Tetragonal CsRbFCl from first principles

The formula and the starting structure were drawn at random, so another structure may well be more stable.

The geometry is from PBE (VASP, 520 eV cutoff) under symmetry constraints. Single-point runs followed with G0W0@PBE (VASP) and r2SCAN (Quantum ESPRESSO). Values from the machine-learned potential SevenNet-l3i5 follow a separate relaxation.

Computing times, on virtual CPUs of a shared server
Method | k-points | One run
PBE (VASP) | 7×7×4 | not given
r2SCAN (Quantum ESPRESSO) | 7×7×4 | 5.5 min on 2 CPUs
HSE06@PBE (GPAW) | 4×4×2 | not given
G0W0@PBE (VASP) | 3×3×2 | not given
SevenNet-l3i5 | n/a | under 1 s on 1 CPU
One run is the wall time to compute the 4-atom cell from scratch, at fixed geometry with those k-points, plus any analysis of its bands, orbitals and charges, which differs between methods.

The G0W0@PBE gap is rough, as its k-mesh is coarse.

The crystal is tetragonal (P4mm). Its primitive cell in fractional coordinates:
a, b, c = 4.465, 4.465, 7.153 Å; α, β, γ = 90°, 90°, 90°
F 0 0 0.0484
Cl 0.5 0.5 0.5032
Rb 0 0 0.4256
Cs 0.5 0.5 0.9896

Cs has 2 Cl at 3.48 to 3.67 and 4 F at 3.19 Å; Rb has 4 Cl at 3.21 and 1 F at 2.70 Å.

Property | Method and value
Band gap (eV) | PBE gives 4.78, G0W0@PBE gives 7.63, r2SCAN gives 5.36
Formation energy (eV/atom) | PBE gives −2.271, SevenNet-l3i5 gives −2.292
Volume per atom (Å³) | PBE gives 35.65, SevenNet-l3i5 gives 35.61
Bulk modulus (GPa) | PBE gives 13, SevenNet-l3i5 gives 12
Harmonic-mean electron mass (m_e) | PBE gives 0.466
Long-wavelength refractive index | PBE gives 1.48
Shear modulus (GPa) | PBE gives 6, SevenNet-l3i5 gives 4
Debye temperature from elasticity (K) | PBE gives 136, SevenNet-l3i5 gives 112
Highest TO phonon at Γ (cm⁻¹) | PBE gives 172, SevenNet-l3i5 gives 161

In PBE the gap is nearly direct; the valence edge is mainly F p; the conduction edge is mainly Cs s and Rb s.

At 0 K, PBE finds no imaginary vibration at the zone centre, though SevenNet-l3i5 finds it unstable, with imaginary vibration in a supercell of 16 atoms (down to 28i cm⁻¹).